Relaxed structures: Fm-3m NiSi2(110) on Fm-3m MgO(100)

4 cells of NiSi2(110) on 9 of MgO(100), with [1-11] along [011]; the film is strained by +1.1% and −4.6% in the plane and +1.6% along its normal. The learned potential PET-MAD placed the film on the substrate, for up to three pairs of terminations. DFT then relaxed up to 6 Å on each side of the interface, with the rest of the substrate held and the rest of the film rigid, and the same atoms of each slab alone.

The interface (81 Mg, 28 Ni, 81 O and 56 Si atoms), relaxed in r2SCAN+rVV10:
246
Lattice="-8.8772 0 0 -2.9591 -8.8772 0 0 0 44.8" pbc="T T F"
O -10.359 -7.398 6.687
O -7.4 -7.398 6.687
O -4.441 -7.398 6.687
Mg -8.88 -5.918 6.703
Mg -5.921 -5.918 6.703
Mg -2.962 -5.918 6.703
O -7.4 -4.439 6.687
O -4.441 -4.439 6.687
O -1.482 -4.439 6.687
Mg -8.88 -2.959 6.703
Mg -5.921 -2.959 6.703
Mg -2.962 -2.959 6.703
O -7.4 -1.48 6.687
O -4.441 -1.48 6.687
O -1.482 -1.48 6.687
Mg -5.921 0 6.703
Mg -2.962 0 6.703
Mg -0.003 0 6.703
Mg -10.359 -7.398 8.791
Mg -7.4 -7.398 8.791
Mg -4.441 -7.398 8.791
O -8.88 -5.919 8.81
O -5.921 -5.919 8.81
O -2.962 -5.919 8.81
Mg -7.4 -4.439 8.791
Mg -4.441 -4.439 8.791
Mg -1.482 -4.439 8.791
O -8.88 -2.96 8.81
O -5.921 -2.96 8.81
O -2.962 -2.96 8.81
Mg -7.4 -1.48 8.791
Mg -4.441 -1.48 8.791
Mg -1.482 -1.48 8.791
O -5.921 -0.001 8.81
O -2.962 -0.001 8.81
O -0.003 -0.001 8.81
O -10.358 -7.398 10.903
O -7.4 -7.398 10.903
O -4.44 -7.398 10.903
Mg -8.879 -5.918 10.886
Mg -5.92 -5.918 10.886
Mg -2.961 -5.918 10.886
O -7.4 -4.439 10.903
O -4.44 -4.439 10.903
O -1.481 -4.439 10.903
Mg -8.879 -2.959 10.886
Mg -5.92 -2.959 10.886
Mg -2.961 -2.959 10.886
O -7.4 -1.48 10.903
O -4.44 -1.48 10.903
O -1.481 -1.48 10.903
Mg -5.92 0 10.886
Mg -2.961 0 10.886
Mg -0.002 0 10.886
Mg -10.357 -7.398 12.986
Mg -7.398 -7.398 12.986
Mg -4.439 -7.398 12.986
O -8.877 -5.918 12.986
O -5.918 -5.918 12.986
O -2.959 -5.918 12.986
Mg -7.398 -4.439 12.986
Mg -4.439 -4.439 12.986
Mg -1.48 -4.439 12.986
O -8.877 -2.959 12.986
O -5.918 -2.959 12.986
O -2.959 -2.959 12.986
Mg -7.398 -1.48 12.986
Mg -4.439 -1.48 12.986
Mg -1.48 -1.48 12.986
O -5.918 0 12.986
O -2.959 0 12.986
O 0 0 12.986
O -10.357 -7.398 15.079
O -7.398 -7.398 15.079
O -4.439 -7.398 15.079
Mg -8.877 -5.918 15.079
Mg -5.918 -5.918 15.079
Mg -2.959 -5.918 15.079
O -7.398 -4.439 15.079
O -4.439 -4.439 15.079
O -1.48 -4.439 15.079
Mg -8.877 -2.959 15.079
Mg -5.918 -2.959 15.079
Mg -2.959 -2.959 15.079
O -7.398 -1.48 15.079
O -4.439 -1.48 15.079
O -1.48 -1.48 15.079
Mg -5.918 0 15.079
Mg -2.959 0 15.079
Mg 0 0 15.079
Mg -10.357 -7.398 17.171
Mg -7.398 -7.398 17.171
Mg -4.439 -7.398 17.171
O -8.877 -5.918 17.171
O -5.918 -5.918 17.171
O -2.959 -5.918 17.171
Mg -7.398 -4.439 17.171
Mg -4.439 -4.439 17.171
Mg -1.48 -4.439 17.171
O -8.877 -2.959 17.171
O -5.918 -2.959 17.171
O -2.959 -2.959 17.171
Mg -7.398 -1.48 17.171
Mg -4.439 -1.48 17.171
Mg -1.48 -1.48 17.171
O -5.918 0 17.171
O -2.959 0 17.171
O 0 0 17.171
O -10.356 -7.398 19.27
O -7.396 -7.398 19.27
O -4.438 -7.397 19.27
Mg -8.876 -5.918 19.27
Mg -5.917 -5.918 19.27
Mg -2.958 -5.918 19.27
O -7.396 -4.439 19.27
O -4.437 -4.439 19.27
O -1.479 -4.439 19.27
Mg -8.876 -2.959 19.27
Mg -5.916 -2.959 19.27
Mg -2.958 -2.959 19.27
O -7.396 -1.48 19.27
O -4.436 -1.479 19.271
O -1.479 -1.48 19.271
Mg -5.917 0 19.27
Mg -2.958 0 19.27
Mg 0.001 0 19.27
O -5.915 -8.875 21.373
O -2.96 -8.876 21.369
Mg -10.354 -7.398 21.372
Mg -7.395 -7.397 21.37
Mg -4.436 -7.397 21.372
O -8.875 -5.918 21.366
O -5.914 -5.92 21.371
O -2.959 -5.917 21.371
Mg -10.354 -4.439 21.37
Mg -7.396 -4.438 21.372
Mg -4.436 -4.44 21.372
O -8.877 -2.959 21.366
O -5.913 -2.96 21.369
O -2.958 -2.962 21.372
Mg -7.395 -1.48 21.371
Mg -4.437 -1.478 21.373
Mg -1.477 -1.481 21.374
O -5.914 0.001 21.366
Mg -8.88 -8.875 23.46
O -10.353 -7.397 23.468
O -7.393 -7.396 23.494
O -4.438 -7.393 23.501
Mg -8.874 -5.918 23.462
Mg -5.925 -5.913 23.465
Mg -2.947 -5.923 23.466
O -10.354 -4.44 23.493
O -7.396 -4.439 23.468
O -4.433 -4.443 23.501
Mg -8.869 -2.961 23.461
Mg -5.917 -2.959 23.466
Mg -2.96 -2.956 23.468
O -7.394 -1.48 23.479
O -4.439 -1.477 23.481
O -1.474 -1.482 23.482
Mg -8.872 0 23.465
Mg -2.952 -0.004 23.469
Si -3.695 -7.129 26.529
Si -9.613 -4.894 26.544
Si -5.345 -4.75 26.545
Si -8.305 -6.98 26.554
Ni -6 -7.046 26.621
Ni -3.04 -4.835 26.623
Si -6.666 -2.673 26.595
Si -2.372 -2.537 26.597
Si -3.706 -0.467 26.586
Si -8.291 -0.327 26.601
Ni -8.956 -2.615 26.682
Ni -5.998 -0.386 26.68
Si -9.655 -8.152 28.491
Si -5.314 -8.144 28.466
Si -6.692 -5.951 28.462
Si -2.349 -5.927 28.464
Si -8.263 -3.725 28.494
Si -3.728 -3.732 28.467
Si -5.31 -1.505 28.493
Si -0.773 -1.494 28.493
Ni -3.047 -8.142 28.627
Ni -8.96 -5.938 28.623
Ni -5.995 -3.734 28.628
Ni -3.041 -1.499 28.634
Si -8.266 -7.055 30.463
Ni -6.002 -7.049 30.457
Si -3.736 -7.032 30.465
Si -9.651 -4.819 30.462
Si -5.304 -4.842 30.467
Ni -3.038 -4.825 30.458
Ni -8.956 -2.606 30.462
Si -6.69 -2.605 30.464
Si -2.346 -2.618 30.468
Si -8.268 -0.392 30.464
Ni -6.003 -0.391 30.461
Si -3.735 -0.379 30.468
Si -9.652 -8.158 32.375
Si -5.304 -8.153 32.374
Ni -3.039 -8.156 32.374
Ni -8.957 -5.937 32.374
Si -6.692 -5.939 32.375
Si -2.345 -5.934 32.374
Si -8.263 -3.715 32.374
Ni -5.998 -3.717 32.374
Si -3.733 -3.72 32.375
Si -5.304 -1.495 32.374
Ni -3.039 -1.498 32.374
Si -0.774 -1.5 32.375
Si -8.254 -7.059 34.275
Ni -5.998 -7.045 34.282
Si -3.74 -7.033 34.275
Si -9.658 -4.814 34.275
Si -5.295 -4.839 34.275
Ni -3.039 -4.826 34.282
Ni -8.957 -2.607 34.282
Si -6.699 -2.594 34.275
Si -2.336 -2.62 34.275
Si -8.254 -0.401 34.275
Ni -5.998 -0.387 34.282
Si -3.74 -0.375 34.275
Ni -3.037 -8.154 36.098
Ni -8.955 -5.934 36.098
Ni -5.996 -3.715 36.098
Ni -3.037 -1.496 36.098
Si -5.298 -8.16 36.251
Si -9.652 -8.147 36.254
Si -6.692 -5.928 36.254
Si -2.339 -5.94 36.251
Si -8.257 -3.721 36.251
Si -3.733 -3.708 36.254
Si -5.298 -1.502 36.251
Si -0.774 -1.489 36.254
Ni -5.992 -7.044 38.068
Ni -3.033 -4.824 38.068
Ni -8.951 -2.605 38.068
Ni -5.992 -0.386 38.068
Si -3.693 -7.111 38.172
Si -8.292 -6.972 38.172
Si -9.611 -4.892 38.172
Si -5.333 -4.753 38.172
Si -6.652 -2.672 38.172
Si -2.374 -2.534 38.172
Si -3.693 -0.453 38.172
Si -8.292 -0.314 38.172

The strained slab of Fm-3m NiSi2(110) alone (28 Ni and 56 Si atoms), relaxed in r2SCAN+rVV10:
84
Lattice="-8.8772 0 0 -2.9591 -8.8772 0 0 0 25.6" pbc="T T F"
Si -3.689 -7.124 7.011
Si -8.285 -6.972 7.011
Si -9.607 -4.904 7.011
Si -5.326 -4.752 7.011
Si -6.649 -2.685 7.011
Si -2.367 -2.533 7.011
Si -3.689 -0.466 7.011
Si -8.285 -0.314 7.011
Ni -5.987 -7.048 7.086
Ni -3.028 -4.828 7.086
Ni -8.946 -2.609 7.086
Ni -5.987 -0.39 7.086
Si -9.639 -8.16 8.911
Si -5.295 -8.155 8.912
Si -6.68 -5.94 8.912
Si -2.336 -5.936 8.912
Si -8.254 -3.717 8.912
Si -3.721 -3.721 8.911
Si -5.295 -1.498 8.912
Si -0.762 -1.502 8.911
Ni -3.028 -8.158 9.062
Ni -8.947 -5.938 9.063
Ni -5.987 -3.719 9.062
Ni -3.028 -1.5 9.062
Si -8.253 -7.059 10.896
Ni -5.989 -7.048 10.885
Si -3.724 -7.039 10.896
Si -9.642 -4.819 10.896
Si -5.294 -4.839 10.896
Ni -3.029 -4.829 10.885
Ni -8.948 -2.61 10.885
Si -6.683 -2.6 10.896
Si -2.335 -2.62 10.896
Si -8.253 -0.401 10.896
Ni -5.988 -0.391 10.885
Si -3.724 -0.381 10.896
Si -9.642 -8.162 12.803
Si -5.295 -8.156 12.802
Ni -3.03 -8.159 12.802
Ni -8.948 -5.94 12.802
Si -6.683 -5.942 12.803
Si -2.336 -5.937 12.802
Si -8.254 -3.718 12.802
Ni -5.989 -3.72 12.802
Si -3.724 -3.723 12.803
Si -5.295 -1.499 12.802
Ni -3.03 -1.501 12.802
Si -0.765 -1.504 12.803
Si -8.245 -7.062 14.703
Ni -5.989 -7.048 14.71
Si -3.731 -7.036 14.703
Si -9.649 -4.817 14.703
Si -5.285 -4.843 14.703
Ni -3.029 -4.829 14.71
Ni -8.947 -2.61 14.71
Si -6.69 -2.598 14.703
Si -2.326 -2.623 14.703
Si -8.245 -0.404 14.703
Ni -5.989 -0.39 14.71
Si -3.73 -0.378 14.703
Ni -3.027 -8.157 16.525
Ni -8.945 -5.937 16.525
Ni -5.986 -3.718 16.525
Ni -3.027 -1.499 16.525
Si -9.642 -8.15 16.682
Si -5.289 -8.163 16.678
Si -6.683 -5.931 16.682
Si -2.33 -5.944 16.678
Si -8.248 -3.724 16.678
Si -3.724 -3.712 16.682
Si -5.289 -1.505 16.678
Si -0.765 -1.492 16.682
Ni -5.983 -7.047 18.495
Ni -3.024 -4.828 18.495
Ni -8.942 -2.608 18.495
Ni -5.983 -0.389 18.495
Si -3.684 -7.114 18.6
Si -8.283 -6.975 18.6
Si -9.602 -4.895 18.6
Si -5.324 -4.756 18.6
Si -6.643 -2.675 18.6
Si -2.365 -2.537 18.6
Si -3.684 -0.456 18.6
Si -8.283 -0.318 18.6
